Relaxed structures from a DFT study of F on O's site in amorphous In-Ga-Zn oxide (In:Ga:Zn = 2:2:1)

They can include metastable forms and reference structures, such as a clean host or a free molecule. Learned potentials proposed many of the starting structures, and made any amorphous part.

A periodic cell (FGa28In28O97Zn14, charge +1), relaxed in r2SCAN:
168
Lattice="12.8371 0 0 0 12.8371 0 0 0 12.8371" pbc="T T T"
O 6.261 1.614 0.062
O 6.842 9.322 0.128
O 4.702 11.402 0.223
Ga 7.825 0.658 0.34
O 0.263 0.104 0.386
O 9.273 1.719 0.556
O 2.572 5.007 0.579
Ga 11.559 11.922 0.563
In 5.646 3.611 0.68
Ga 11.144 8.75 0.684
Ga 1.301 9.915 0.745
O 6.481 6.339 0.805
Ga 2.57 3.199 1.077
In 1.025 6.394 1.099
In 8.186 10.568 1.104
O 9.41 5.001 1.185
O 2.032 8.315 1.19
O 12.32 10.205 1.2
O 9.462 8.93 1.314
O 3.311 0.674 1.5
O 12.549 4.64 1.506
O 11.941 7.366 1.615
In 5.673 8.148 1.613
O 2.132 11.237 1.732
Ga 1.439 0.303 1.843
O 10.293 11.995 1.842
O 7.396 12.412 1.83
Ga 7.779 5.588 1.862
Zn 10.973 5.739 2.042
Ga 3.976 11.223 1.973
O 7.155 3.819 2.095
In 9.307 2.978 2.169
O 1.47 2.331 2.312
O 4.198 3.466 2.348
O 11.272 2.392 2.577
O 4.418 9.531 2.708
Ga 12.823 3.316 2.834
O 4.304 6.764 2.797
O 7.234 9.424 2.81
In 4.353 1.363 3.152
O 1.253 6.582 3.206
In 2.729 8.177 3.189
Zn 12.35 10.704 3.182
O 0.27 12.779 3.229
In 10.871 0.465 3.339
O 7.826 6.684 3.279
Ga 4.163 5.057 3.441
In 9.022 8.366 3.354
O 4.718 12.029 3.526
Ga 7.446 0.193 3.584
O 8.941 1.293 3.683
O 6.296 1.699 3.733
O 10.904 9.237 3.689
O 10.556 6.352 3.881
In 12.335 7.667 3.933
O 0.834 9.417 3.862
O 8.752 3.958 4.048
Ga 6.882 3.465 4.079
In 5.956 10.212 4.27
O 5.754 4.869 4.381
O 0.009 4.002 4.535
O 2.915 4.595 4.701
O 11.358 11.685 4.661
Zn 6.587 6.559 4.778
O 7.427 11.649 4.798
O 3.3 1.204 4.884
Zn 1.268 5.55 4.916
Ga 9.68 5.27 5.067
O 5.86 8.224 5.235
O 2.777 8.461 5.273
Ga 10.515 10.12 5.339
In 0.355 0.08 5.364
O 11.228 1.394 5.419
Zn 9.157 2.364 5.429
O 9.051 8.849 5.523
O 0.34 6.975 5.745
Ga 1.317 9.66 5.656
O 1.841 11.516 5.765
In 2.659 2.913 5.862
In 3.882 12.314 5.863
Ga 12.151 3.029 5.989
O 7.08 3.062 5.971
O 10.369 3.903 6.127
O 8.169 6.029 6.117
Ga 4.343 8.555 6.149
O 0.88 1.928 6.184
O 4.666 10.421 6.184
O 12.037 9.493 6.272
O 8.703 0.945 6.75
O 9.792 11.294 6.743
O 5.836 0.042 6.824
Ga 10.543 0.236 6.771
Ga 9.045 7.6 6.853
Ga 6.081 1.818 6.954
O 10.624 6.649 7.05
In 7.713 11.805 6.972
O 4.314 2.375 7.261
O 12.366 12.315 7.362
In 7.364 4.531 7.517
In 12.441 7.737 7.499
O 1.446 9.608 7.547
O 2.467 4.202 7.608
O 12.492 3.861 7.674
O 4.107 8.152 7.934
O 6.748 10.151 7.92
Zn 11.312 10.516 7.863
O 5.481 5.274 8.021
Zn 1.415 11.571 7.952
O 3.36 12.245 8.091
Ga 4.191 4 8.231
In 10.771 4.851 8.186
O 10.807 1.353 8.277
O 6.775 2.561 8.529
In 4.739 10.581 8.475
O 8.671 8.039 8.585
Ga 1.117 3.496 8.696
O 8.98 4.049 8.693
Ga 2.424 8.57 8.69
In 8.822 1.774 8.795
O 1.205 7.239 8.88
O 11.579 8.953 9.048
Ga 11.926 0.204 9.239
Zn 4.845 6.776 9.152
O 8.238 12.41 9.234
In 3.51 1.16 9.294
O 1.476 1.803 9.325
Ga 7.291 9.111 9.327
O 10.806 11.525 9.472
O 11.526 6.14 9.723
O 3.218 9.822 9.783
O 0.595 11.887 9.798
O 4.136 3.21 9.899
O 6.282 7.75 10.037
O 1.145 4.553 10.214
In 10.137 7.727 10.157
Ga 0.459 6.274 10.28
O 5.326 0.757 10.439
O 5.885 10.51 10.363
Zn 6.726 12.279 10.418
F 8.695 9.798 10.482
In 6.366 2.628 10.627
O 3.89 6.177 10.722
In 12.171 10.2 10.731
Ga 9.37 11.668 10.652
O 8.383 1.951 10.805
Zn 2.298 11.189 10.77
O 11.7 1.102 10.879
O 2.786 0.169 11.181
In 2.958 4.389 11.339
O 8.787 6.559 11.302
In 0.876 1.073 11.367
Zn 10.152 2.061 11.646
In 6.702 6.503 11.591
O 10.935 3.822 11.709
O 6.41 4.394 11.713
O 11.297 8.501 11.725
O 1.148 6.875 11.845
O 1.156 10.047 11.78
Zn 2.983 7.523 11.926
Zn 9.695 5.119 11.969
O 10.71 11.236 11.959
O 8.044 12.03 12.024
Ga 5.375 9.93 12.05
O 1.334 2.828 12.396
In 4.398 0.614 12.463
O 3.917 2.816 12.589
Zn 12.55 3.736 12.564
O 4.48 8.419 12.582

A periodic cell (FGa28In28O97Zn14, charge +1), relaxed in HSE06:
168
Lattice="12.8371 0 0 0 12.8371 0 0 0 12.8371" pbc="T T T"
O 6.256 1.586 0.092
O 6.78 9.307 0.104
O 4.702 11.423 0.235
O 0.283 0.119 0.384
Ga 7.827 0.643 0.354
O 9.255 1.726 0.564
O 2.546 5.007 0.561
Ga 11.58 11.94 0.557
In 5.661 3.569 0.687
Ga 11.126 8.765 0.686
Ga 1.291 9.921 0.746
O 6.533 6.395 0.794
Ga 2.579 3.206 1.074
In 1.01 6.407 1.094
In 8.104 10.533 1.076
O 9.411 5 1.2
O 1.993 8.32 1.209
O 12.314 10.206 1.189
O 9.449 8.982 1.324
O 3.309 0.69 1.511
O 12.558 4.652 1.512
O 11.918 7.375 1.605
In 5.604 8.145 1.567
O 2.126 11.247 1.719
O 7.442 12.386 1.841
Ga 1.438 0.316 1.851
Ga 7.783 5.602 1.872
O 10.39 12.032 1.884
Ga 3.961 11.218 1.969
O 7.153 3.841 2.088
Zn 10.977 5.741 2.058
In 9.302 2.974 2.173
O 1.463 2.349 2.294
O 4.205 3.465 2.346
O 11.264 2.43 2.609
O 4.399 9.524 2.694
Ga 12.831 3.333 2.84
O 4.287 6.751 2.768
O 7.198 9.408 2.793
In 4.371 1.343 3.151
O 1.235 6.595 3.2
In 2.72 8.164 3.177
Zn 12.3 10.711 3.169
O 7.9 6.669 3.307
O 0.29 12.808 3.254
In 10.905 0.499 3.361
Ga 4.17 5.051 3.44
In 8.995 8.408 3.352
O 4.715 12.013 3.511
Ga 7.47 0.184 3.588
O 8.956 1.285 3.691
O 6.315 1.695 3.691
O 10.883 9.229 3.7
O 10.606 6.32 3.902
In 12.33 7.679 3.939
O 0.807 9.433 3.87
O 8.741 3.939 4.045
Ga 6.877 3.46 4.076
In 5.934 10.215 4.246
O 5.771 4.886 4.36
O 0.039 3.995 4.544
O 2.929 4.595 4.708
O 11.359 11.692 4.672
Zn 6.612 6.576 4.77
O 7.396 11.644 4.8
O 3.378 1.219 4.909
Zn 1.271 5.558 4.907
Ga 9.672 5.255 5.043
O 5.853 8.237 5.214
O 2.804 8.492 5.238
Ga 10.507 10.126 5.345
In 0.346 0.064 5.38
O 11.229 1.395 5.442
Zn 9.169 2.358 5.434
O 9.047 8.843 5.526
Ga 1.349 9.672 5.63
O 0.36 7.006 5.737
O 1.853 11.531 5.779
In 2.67 2.909 5.857
In 3.889 12.324 5.897
Ga 12.166 3.024 5.984
O 7.057 3.059 5.969
O 10.385 3.909 6.107
O 8.19 6.02 6.124
Ga 4.353 8.566 6.146
O 0.899 1.918 6.152
O 4.665 10.43 6.203
O 11.995 9.494 6.29
O 9.77 11.301 6.741
O 5.846 0.044 6.84
Ga 10.536 0.231 6.784
O 8.695 0.946 6.76
Ga 9.071 7.589 6.848
Ga 6.078 1.819 6.97
In 7.703 11.805 6.97
O 10.649 6.66 7.085
O 4.317 2.371 7.278
O 12.354 12.315 7.364
In 7.369 4.519 7.505
In 12.453 7.76 7.483
O 1.439 9.589 7.508
O 2.473 4.184 7.601
O 12.486 3.823 7.682
O 4.1 8.119 7.913
Zn 11.293 10.509 7.871
Zn 1.414 11.556 7.946
O 5.498 5.253 8.037
O 6.743 10.159 7.95
O 3.372 12.254 8.104
Ga 4.193 3.994 8.236
In 10.783 4.847 8.168
O 10.786 1.322 8.301
O 6.781 2.565 8.535
In 4.733 10.59 8.484
O 8.994 4.038 8.647
O 8.687 8.027 8.581
Ga 2.422 8.554 8.65
Ga 1.125 3.486 8.692
In 8.817 1.77 8.799
O 1.191 7.242 8.869
O 11.596 8.942 9.063
Zn 4.859 6.767 9.16
Ga 11.914 0.18 9.251
In 3.516 1.163 9.31
O 1.498 1.804 9.33
Ga 7.303 9.079 9.31
O 8.235 12.418 9.256
O 10.796 11.503 9.48
O 11.529 6.104 9.734
O 3.189 9.819 9.736
O 0.586 11.866 9.779
O 4.136 3.213 9.903
O 6.3 7.733 10.062
In 10.171 7.702 10.137
O 1.163 4.551 10.199
Ga 0.466 6.261 10.264
O 5.821 10.542 10.369
Zn 6.716 12.279 10.429
O 5.327 0.782 10.459
F 8.657 9.803 10.48
In 6.373 2.636 10.624
O 3.836 6.172 10.686
In 12.155 10.197 10.741
Ga 9.36 11.659 10.657
O 8.384 1.972 10.8
Zn 2.275 11.179 10.752
O 11.72 1.089 10.88
O 2.787 0.161 11.178
In 2.957 4.379 11.336
O 8.838 6.529 11.281
In 0.888 1.078 11.362
In 6.789 6.478 11.588
Zn 10.158 2.055 11.651
O 10.961 3.797 11.739
O 6.401 4.391 11.727
O 11.247 8.528 11.726
O 1.113 6.872 11.843
O 1.134 10.059 11.783
Zn 2.96 7.501 11.889
Zn 9.734 5.103 12.003
Ga 5.321 9.945 12.039
O 10.717 11.274 11.956
O 8.038 12.019 12.037
O 1.357 2.822 12.379
In 4.385 0.619 12.469
O 3.93 2.821 12.594
Zn 12.58 3.736 12.586
O 4.389 8.473 12.589

A periodic cell (FGa28In28O97Zn14, charge -1), relaxed in r2SCAN:
168
Lattice="12.8371 0 0 0 12.8371 0 0 0 12.8371" pbc="T T T"
O 6.29 1.59 0.116
O 6.901 9.305 0.161
O 4.723 11.426 0.239
O 0.307 0.165 0.392
Ga 7.823 0.545 0.371
O 9.286 1.604 0.554
O 2.572 5.063 0.58
Ga 11.611 11.945 0.574
In 5.733 3.643 0.719
O 6.51 6.312 0.819
Ga 10.678 8.684 0.789
Ga 1.23 9.909 0.783
Ga 2.602 3.254 1.09
O 9.467 4.783 1.093
In 0.981 6.456 1.071
In 8.456 10.368 1.147
O 2.073 8.338 1.17
O 12.284 10.236 1.186
O 3.315 0.716 1.511
O 12.516 4.73 1.467
O 9.311 7.385 1.491
O 11.975 7.518 1.624
In 5.694 8.124 1.599
O 2.139 11.249 1.715
Ga 8.036 5.822 1.761
O 7.465 12.256 1.83
Ga 1.459 0.341 1.86
Zn 10.857 5.918 1.919
Ga 3.974 11.211 1.973
O 10.487 12.046 1.959
In 9.268 2.928 2.135
O 7.206 3.9 2.122
O 1.461 2.421 2.298
O 4.214 3.477 2.36
O 11.274 2.47 2.573
O 4.447 9.524 2.706
Ga 12.809 3.418 2.805
O 4.34 6.758 2.835
O 7.269 9.224 2.844
In 4.401 1.362 3.15
Zn 12.209 10.724 3.119
O 1.266 6.603 3.183
In 2.744 8.17 3.168
O 0.343 0.036 3.284
In 10.976 0.562 3.383
Ga 7.502 0.134 3.543
Ga 4.156 5.044 3.456
O 7.864 6.376 3.507
In 8.988 8.137 3.497
O 4.711 12.016 3.532
O 8.979 1.234 3.67
O 6.357 1.673 3.676
O 10.786 9.249 3.652
O 0.773 9.46 3.839
O 10.595 6.326 3.922
In 12.318 7.701 3.865
Ga 6.898 3.482 4.029
O 8.788 3.833 4.091
In 5.993 10.155 4.247
O 0.024 4.026 4.539
O 5.67 4.77 4.49
O 2.876 4.622 4.698
O 11.396 11.698 4.692
Zn 6.479 6.486 4.81
O 7.43 11.605 4.789
O 3.346 1.224 4.889
Zn 1.236 5.59 4.903
Ga 9.617 5.235 5.016
O 2.773 8.498 5.238
O 5.845 8.182 5.267
Ga 10.489 10.129 5.323
In 0.392 0.079 5.395
O 11.243 1.42 5.441
Zn 9.164 2.339 5.419
O 9.053 8.812 5.582
Ga 1.283 9.661 5.623
O 0.341 7.049 5.708
In 2.667 2.931 5.848
O 1.866 11.503 5.781
In 3.904 12.3 5.833
O 7.075 3.046 5.963
Ga 12.157 3.06 5.989
O 10.392 3.943 6.144
Ga 4.323 8.563 6.149
O 0.895 1.948 6.193
O 8.194 6.001 6.191
O 4.687 10.413 6.18
O 11.999 9.502 6.274
O 8.724 0.936 6.73
O 9.785 11.283 6.735
O 5.841 0.045 6.799
Ga 10.562 0.217 6.764
Ga 6.075 1.821 6.941
Ga 9.056 7.568 6.909
In 7.712 11.807 6.97
O 10.657 6.691 7.18
O 4.309 2.371 7.277
O 12.381 12.304 7.364
In 7.371 4.503 7.519
In 12.463 7.766 7.494
O 1.425 9.576 7.521
O 2.485 4.218 7.602
O 12.513 3.872 7.685
O 4.094 8.15 7.934
O 6.739 10.154 7.93
Zn 11.305 10.489 7.879
O 5.492 5.275 8.035
Zn 1.428 11.54 7.965
O 3.375 12.24 8.087
Ga 4.201 4.002 8.239
In 10.783 4.846 8.202
O 10.819 1.327 8.274
O 6.772 2.55 8.528
In 4.731 10.574 8.484
O 8.672 8.063 8.621
Ga 1.143 3.501 8.694
O 8.993 4.027 8.694
Ga 2.411 8.566 8.69
In 8.839 1.776 8.776
O 1.216 7.212 8.855
O 11.619 8.941 9.108
Ga 11.94 0.175 9.245
Zn 4.855 6.782 9.162
O 8.215 12.433 9.171
In 3.527 1.16 9.29
O 1.505 1.809 9.319
Ga 7.287 9.13 9.349
O 10.786 11.512 9.449
O 11.536 6.099 9.789
O 3.183 9.835 9.771
O 0.599 11.86 9.789
O 4.141 3.219 9.906
O 6.287 7.754 10.048
O 1.192 4.564 10.204
In 10.139 7.687 10.163
Ga 0.478 6.265 10.274
O 5.329 0.779 10.449
O 5.877 10.509 10.372
Zn 6.715 12.29 10.385
F 8.68 9.845 10.475
In 6.402 2.625 10.639
Ga 9.358 11.711 10.629
O 3.883 6.21 10.729
O 11.748 1.117 10.849
O 8.419 1.986 10.782
In 12.112 10.174 10.821
Zn 2.262 11.19 10.8
O 2.801 0.172 11.188
O 8.784 6.442 11.219
In 0.903 1.113 11.373
In 2.991 4.406 11.356
O 10.992 3.754 11.629
In 6.728 6.503 11.601
Zn 10.176 2.005 11.671
O 6.406 4.396 11.698
O 1.144 6.93 11.821
O 11.074 8.553 11.812
O 1.131 10.033 11.797
Zn 9.701 5.012 11.921
Zn 2.99 7.568 11.947
O 10.743 11.417 11.921
O 8.006 12.065 11.915
Ga 5.448 9.962 12.098
O 1.375 2.876 12.382
In 4.41 0.645 12.48
O 3.973 2.863 12.618
Zn 12.56 3.758 12.578
O 4.516 8.445 12.582

A periodic cell (FGa28In28O97Zn14, charge -1), relaxed in HSE06:
168
Lattice="12.8371 0 0 0 12.8371 0 0 0 12.8371" pbc="T T T"
O 6.273 1.552 0.159
O 6.867 9.355 0.176
O 4.705 11.448 0.254
O 0.319 0.17 0.394
Ga 7.818 0.524 0.391
O 9.266 1.602 0.566
O 2.552 5.063 0.567
Ga 11.634 11.938 0.563
In 5.743 3.585 0.726
O 6.551 6.36 0.792
Ga 10.669 8.692 0.788
Ga 1.229 9.914 0.784
Ga 2.606 3.262 1.086
O 9.464 4.782 1.111
In 0.969 6.469 1.067
O 2.058 8.341 1.179
O 12.284 10.222 1.162
In 8.456 10.326 1.155
O 3.307 0.728 1.527
O 12.518 4.747 1.474
O 9.315 7.374 1.506
O 11.97 7.528 1.63
In 5.695 8.139 1.566
O 2.134 11.253 1.719
Ga 8.038 5.831 1.765
O 7.511 12.23 1.847
Ga 1.454 0.346 1.87
Zn 10.854 5.93 1.94
Ga 3.963 11.204 1.978
O 10.592 12.042 2.006
In 9.266 2.928 2.135
O 7.2 3.911 2.115
O 1.45 2.443 2.276
O 4.218 3.469 2.358
O 11.266 2.494 2.587
O 4.455 9.518 2.692
Ga 12.809 3.431 2.805
O 4.354 6.74 2.818
O 7.267 9.198 2.849
In 4.415 1.343 3.149
In 2.773 8.142 3.142
Zn 12.123 10.731 3.099
O 1.267 6.623 3.174
O 0.355 0.087 3.312
In 10.999 0.593 3.401
Ga 7.522 0.127 3.549
Ga 4.165 5.03 3.455
O 7.891 6.361 3.522
In 8.992 8.132 3.501
O 4.702 12 3.533
O 6.37 1.667 3.644
O 8.993 1.227 3.669
O 10.767 9.252 3.671
O 0.73 9.493 3.848
O 10.605 6.336 3.937
In 12.325 7.725 3.863
Ga 6.896 3.477 4.023
O 8.78 3.819 4.087
In 5.995 10.15 4.226
O 0.034 4.031 4.535
O 5.681 4.777 4.482
O 2.884 4.617 4.698
O 11.38 11.721 4.718
Zn 6.48 6.503 4.793
O 7.397 11.605 4.798
O 3.416 1.241 4.91
Zn 1.237 5.598 4.886
Ga 9.603 5.234 4.994
O 2.803 8.538 5.186
O 5.832 8.201 5.252
Ga 10.472 10.135 5.338
In 0.38 0.073 5.407
Zn 9.18 2.338 5.42
O 11.238 1.435 5.46
O 9.046 8.798 5.584
Ga 1.326 9.685 5.583
O 0.35 7.072 5.694
In 2.678 2.928 5.845
O 1.879 11.528 5.785
In 3.914 12.309 5.852
O 7.059 3.041 5.959
Ga 12.167 3.065 5.979
O 10.406 3.963 6.121
Ga 4.323 8.58 6.15
O 0.907 1.949 6.157
O 8.206 5.996 6.198
O 4.67 10.421 6.226
O 11.942 9.499 6.304
O 8.72 0.94 6.733
O 9.757 11.288 6.74
O 5.847 0.047 6.815
Ga 10.557 0.21 6.767
Ga 6.072 1.822 6.949
Ga 9.073 7.558 6.91
In 7.704 11.814 6.983
O 10.672 6.698 7.213
O 4.314 2.371 7.285
O 12.37 12.307 7.36
In 7.376 4.49 7.502
In 12.465 7.788 7.472
O 1.42 9.566 7.466
O 2.493 4.203 7.593
O 12.508 3.843 7.689
O 4.064 8.083 7.901
Zn 11.279 10.48 7.894
O 6.729 10.162 7.961
Zn 1.425 11.532 7.951
O 5.511 5.252 8.054
O 3.382 12.266 8.097
Ga 4.204 3.994 8.24
In 10.791 4.842 8.184
O 10.801 1.294 8.292
O 6.777 2.551 8.527
In 4.729 10.611 8.495
O 9.006 4.013 8.644
O 8.683 8.051 8.623
Ga 2.405 8.56 8.638
Ga 1.15 3.502 8.69
In 8.837 1.773 8.773
O 1.193 7.23 8.846
O 11.626 8.927 9.126
Zn 4.862 6.774 9.164
O 8.209 12.44 9.176
Ga 11.93 0.151 9.253
In 3.523 1.17 9.309
O 1.517 1.82 9.328
Ga 7.293 9.103 9.337
O 10.777 11.494 9.461
O 3.159 9.843 9.704
O 11.54 6.066 9.8
O 0.59 11.84 9.764
O 4.136 3.222 9.907
O 6.299 7.741 10.066
O 1.219 4.579 10.183
In 10.163 7.656 10.151
Ga 0.483 6.267 10.263
O 5.822 10.545 10.383
Zn 6.71 12.299 10.394
O 5.325 0.803 10.468
F 8.641 9.851 10.474
In 6.406 2.629 10.623
Ga 9.348 11.703 10.632
O 3.889 6.193 10.732
O 11.761 1.101 10.85
O 8.418 2.01 10.769
In 12.098 10.156 10.833
Zn 2.241 11.183 10.774
O 2.793 0.17 11.185
O 8.806 6.404 11.192
In 0.906 1.121 11.372
In 2.99 4.4 11.356
In 6.771 6.455 11.58
Zn 10.172 1.993 11.675
O 11.002 3.729 11.665
O 6.405 4.369 11.718
O 1.138 6.923 11.819
O 11.044 8.549 11.807
O 1.115 10.049 11.8
Zn 9.716 4.992 11.947
Zn 3.003 7.537 11.943
O 10.751 11.428 11.918
O 8.009 12.087 11.907
Ga 5.421 9.99 12.103
O 1.385 2.877 12.364
In 4.39 0.648 12.487
O 3.975 2.862 12.623
Zn 12.575 3.758 12.603
O 4.483 8.485 12.593
